Relaxed crystal structures

CaRuSiSe5 (Pmmn), relaxed in r2SCAN:
{"group": "Pmmn", "origin": 2, "cell": {"a": 3.644, "b": 6.896, "c": 16.436}, "sites": [["Ca", "2a", 0.25, 0.25, 0.1181], ["Ru", "2b", 0.25, 0.75, 0.5283], ["Si", "2a", 0.25, 0.25, 0.8655], ["Se", "2b", 0.25, 0.75, 0.039], ["Se", "4e", 0.25, 0.0209, 0.4247], ["Se", "4e", 0.25, 0.5121, 0.7922]]}

CaRuSiSe5 (P212121), relaxed in r2SCAN:
{"group": "P2_12_12_1", "cell": {"a": 8.806, "b": 7.525, "c": 11.05}, "sites": [["Ca", "4a", 0.3898, 0.805, 0.5804], ["Ru", "4a", -0.0085, 0.0066, 0.7555], ["Si", "4a", 0.1142, 0.2533, 0.4336], ["Se", "4a", 0.931, 0.3361, 0.2924], ["Se", "4a", 0.3172, 0.2365, 0.2955], ["Se", "4a", 0.087, 0.992, 0.5342], ["Se", "4a", 0.1436, 0.5055, 0.5453], ["Se", "4a", 0.6594, 0.2509, 0.1916]]}

CaRuSiSe5 (Pc), relaxed in r2SCAN:
{"group": "Pc", "cell": {"a": 55.299, "b": 5.978, "c": 5.947, "beta": 90.7}, "sites": [["Ru", "2a", 0, 0.756, 0], ["Se", "2a", 0.0119, 0.3716, 0.886], ["Se", "2a", 0.987, 0.1373, 0.1199], ["Ru", "2a", 0.0532, 0.2508, 0.0152], ["Se", "2a", 0.0402, 0.1297, 0.3941], ["Se", "2a", 0.0662, 0.3702, 0.6368], ["Ru", "2a", 0.1072, 0.75, 0.0219], ["Se", "2a", 0.0942, 0.1302, 0.1399], ["Se", "2a", 0.1202, 0.3698, 0.9039], ["Ru", "2a", 0.1612, 0.2492, 0.0287], ["Se", "2a", 0.1482, 0.1298, 0.4071], ["Se", "2a", 0.1741, 0.3703, 0.6498], ["Ru", "2a", 0.2144, 0.744, 0.0439], ["Se", "2a", 0.2025, 0.1284, 0.1578], ["Se", "2a", 0.2274, 0.3627, 0.924], ["Si", "2a", 0.2819, -0.0026, 0.2346], ["Se", "2a", 0.2603, 0.216, 0.4812], ["Se", "2a", 0.3049, 0.8019, 0.4889], ["Si", "2a", 0.3766, 0.5, 0.2457], ["Se", "2a", 0.3546, 0.2935, 0.4932], ["Se", "2a", 0.3971, 0.7219, 0.498], ["Ca", "2a", 0.4548, 0.7469, 0.5047], ["Se", "2a", 0.4523, 0.2465, 0.5044], ["Ca", "2a", 0.5065, 0.2489, 0.5105], ["Se", "2a", 0.5072, 0.7489, 0.5106], ["Ca", "2a", 0.5605, 0.7494, 0.5167], ["Se", "2a", 0.5605, 0.2494, 0.5167], ["Ca", "2a", 0.6145, 0.2489, 0.5229], ["Se", "2a", 0.6138, 0.7489, 0.5228], ["Ca", "2a", 0.6661, 0.7468, 0.5287], ["Se", "2a", 0.6687, 0.2465, 0.529], ["Si", "2a", 0.7444, 0.5, 0.2877], ["Se", "2a", 0.7239, 0.7219, 0.5354], ["Se", "2a", 0.7663, 0.2925, 0.5402], ["Si", "2a", 0.8377, 0, 0.2984], ["Se", "2a", 0.8157, 0.7918, 0.5459], ["Se", "2a", 0.8598, 0.2075, 0.5509], ["Si", "2a", 0.9325, 0.4974, 0.3093], ["Se", "2a", 0.9095, 0.6983, 0.555], ["Se", "2a", 0.9541, 0.284, 0.5627]]}

CaRuSiSe5 (P21), relaxed in r2SCAN:
{"group": "P2_1", "cell": {"a": 10.285, "b": 6.062, "c": 6.074, "beta": 92.83}, "sites": [["Ru", "2a", -0.0029, 0.25, 0.2426], ["Se", "2a", 0.0536, 0.373, 0.6312], ["Se", "2a", 0.0722, 0.6263, 0.1288], ["Se", "2a", 0.2299, 0.1744, 0.166], ["Se", "2a", 0.2327, 0.8497, 0.6555], ["Si", "2a", 0.2433, 0.1908, 0.7966], ["Se", "2a", 0.4544, 0.3113, 0.7412], ["Ca", "2a", 0.5071, 0.814, 0.7543]]}

CaRuSiSe5 (P21), relaxed in r2SCAN:
{"group": "P2_1", "cell": {"a": 9.848, "b": 6.07, "c": 6.36, "beta": 94.55}, "sites": [["Ru", "2a", 0.0018, 0.25, 0.2455], ["Se", "2a", 0.058, 0.3797, 0.6193], ["Se", "2a", 0.0409, 0.6221, 0.1205], ["Se", "2a", 0.259, 0.1391, 0.2838], ["Se", "2a", 0.254, 0.8006, 0.7791], ["Si", "2a", 0.3664, 0.0316, 1.0011], ["Se", "2a", 0.4696, 0.305, 0.8053], ["Ca", "2a", 0.2854, 0.6133, 0.38]]}

CaRuSiSe5 (P1), relaxed in r2SCAN:
{"group": "P1", "cell": {"a": 55.165, "b": 5.97, "c": 5.95, "alpha": 89.84, "beta": 90.46, "gamma": 89.88}, "sites": [["Ru", "1a", 0, 0.75, 0], ["Ru", "1a", 0, 0.25, 0.5], ["Se", "1a", 0.013, 0.3698, 0.8814], ["Se", "1a", 0.013, 0.6302, 0.3814], ["Se", "1a", 0.987, 0.1302, 0.1186], ["Se", "1a", 0.987, 0.8698, 0.6186], ["Ru", "1a", 0.0544, 0.2484, 0.004], ["Ru", "1a", 0.054, 0.7491, 0.5033], ["Se", "1a", 0.0411, 0.129, 0.3835], ["Se", "1a", 0.0412, 0.8686, 0.8826], ["Se", "1a", 0.067, 0.3693, 0.6232], ["Se", "1a", 0.0672, 0.6292, 0.1255], ["Ru", "1a", 0.9456, 0.2516, -0.0041], ["Ru", "1a", 0.946, 0.7509, 0.4967], ["Se", "1a", 0.9589, 0.3711, 0.6165], ["Se", "1a", 0.9588, 0.6314, 0.1174], ["Se", "1a", 0.933, 0.1307, 0.3768], ["Se", "1a", 0.9328, 0.8708, 0.8745], ["Ru", "1a", 0.108, 0.7451, 0.0171], ["Ru", "1a", 0.1077, 0.2567, 0.5101], ["Se", "1a", 0.095, 0.1246, 0.1333], ["Se", "1a", 0.0957, 0.8672, 0.6242], ["Se", "1a", 0.1199, 0.3746, 0.8831], ["Se", "1a", 0.1218, 0.635, 0.3919], ["Ru", "1a", 0.892, 0.7549, 0.9829], ["Ru", "1a", 0.8923, 0.2434, 0.4899], ["Se", "1a", 0.905, 0.3755, 0.8666], ["Se", "1a", 0.9043, 0.6328, 0.3757], ["Se", "1a", 0.8801, 0.1253, 0.1169], ["Se", "1a", 0.8782, 0.8651, 0.608], ["Se", "1a", 0.1515, 0.1647, 0.4192], ["Se", "1a", 0.1511, 0.8414, 0.889], ["Si", "1a", 0.1551, 0.1752, 0.0478], ["Se", "1a", 0.1965, 0.2718, 0.9718], ["Ca", "1a", 0.2025, 0.7659, 0.9765], ["Ca", "1a", 0.2025, 0.2643, 0.4745], ["Se", "1a", 0.2042, 0.7575, 0.4739], ["Se", "1a", 0.8485, 0.3352, 0.5812], ["Se", "1a", 0.849, 0.658, 0.1109], ["Si", "1a", 0.8449, 0.3235, 0.9528], ["Se", "1a", 0.8037, 0.2255, 0.027], ["Ca", "1a", 0.7978, 0.7315, 0.0216], ["Ca", "1a", 0.7979, 0.2292, 0.5245], ["Se", "1a", 0.7943, 0.736, 0.5241], ["Ca", "1a", 0.256, 0.2629, 0.9827], ["Ca", "1a", 0.2549, 0.7565, 0.4808], ["Se", "1a", 0.2569, 0.763, 0.9808], ["Se", "1a", 0.2568, 0.2558, 0.4825], ["Ca", "1a", 0.7411, 0.2408, 0.0164], ["Ca", "1a", 0.7426, 0.7378, 0.5177], ["Se", "1a", 0.7436, 0.7405, 0.018], ["Se", "1a", 0.7436, 0.2379, 0.5166], ["Ca", "1a", 0.6906, 0.7433, 0.0136], ["Ca", "1a", 0.6905, 0.2365, 0.5132], ["Se", "1a", 0.6885, 0.2436, 0.013], ["Se", "1a", 0.6879, 0.7364, 0.5134], ["Si", "1a", 0.3336, 0.5005, 0.2377], ["Si", "1a", 0.3336, 0.5006, 0.7364], ["Se", "1a", 0.3131, 0.7238, 0.4849], ["Se", "1a", 0.313, 0.278, 0.9861], ["Se", "1a", 0.3554, 0.2905, 0.4893], ["Se", "1a", 0.3556, 0.7071, 0.9881], ["Si", "1a", 0.4264, -0.0026, 0.2438], ["Si", "1a", 0.4264, -0.0026, 0.7438], ["Se", "1a", 0.4043, 0.789, 0.4927], ["Se", "1a", 0.4043, 0.2068, 0.9916], ["Se", "1a", 0.4484, 0.2061, 0.4949], ["Se", "1a", 0.4484, 0.7878, 0.996], ["Si", "1a", 0.5193, 0.4957, 0.2506], ["Si", "1a", 0.5193, 0.4957, 0.7506], ["Se", "1a", 0.4973, 0.7052, 0.4984], ["Se", "1a", 0.4973, 0.287, -0.0005], ["Se", "1a", 0.5414, 0.2864, 0.5028], ["Se", "1a", 0.5414, 0.7041, 0.0017], ["Si", "1a", 0.6122, 0.9942, 0.2577], ["Si", "1a", 0.6122, 0.9942, 0.7574], ["Se", "1a", 0.5904, 0.7861, 0.5064], ["Se", "1a", 0.5903, 0.2025, 0.0054], ["Se", "1a", 0.6327, 0.2176, 0.5084], ["Se", "1a", 0.6329, 0.772, 0.0096]]}

CaRuSiSe5 (Pca21), relaxed in r2SCAN:
{"group": "Pca2_1", "cell": {"a": 6.069, "b": 20.506, "c": 12.179}, "sites": [["Ca", "4a", 0.1212, 0.0818, 0], ["Ca", "4a", 0.2096, 0.7418, 0.2203], ["Ru", "4a", 0.1791, 0.428, 0.7206], ["Ru", "4a", 0.1817, 0.5704, 0.9679], ["Si", "4a", 0.1617, 0.9454, 0.8005], ["Si", "4a", 0.2285, 0.2991, 0.981], ["Se", "4a", 0.0298, 0.8618, 0.7059], ["Se", "4a", 0.0354, 0.0486, 0.7531], ["Se", "4a", 0.062, 0.3953, 0.9071], ["Se", "4a", 0.0655, 0.5394, 0.7754], ["Se", "4a", 0.0696, 0.2114, 0.908], ["Se", "4a", 0.0878, 0.6919, 0.9356], ["Se", "4a", 0.1232, 0.9348, 0.9821], ["Se", "4a", 0.1853, 0.4645, 0.5263], ["Se", "4a", 0.1888, 0.6056, 0.1601], ["Se", "4a", 0.1985, 0.3081, 0.1664]]}
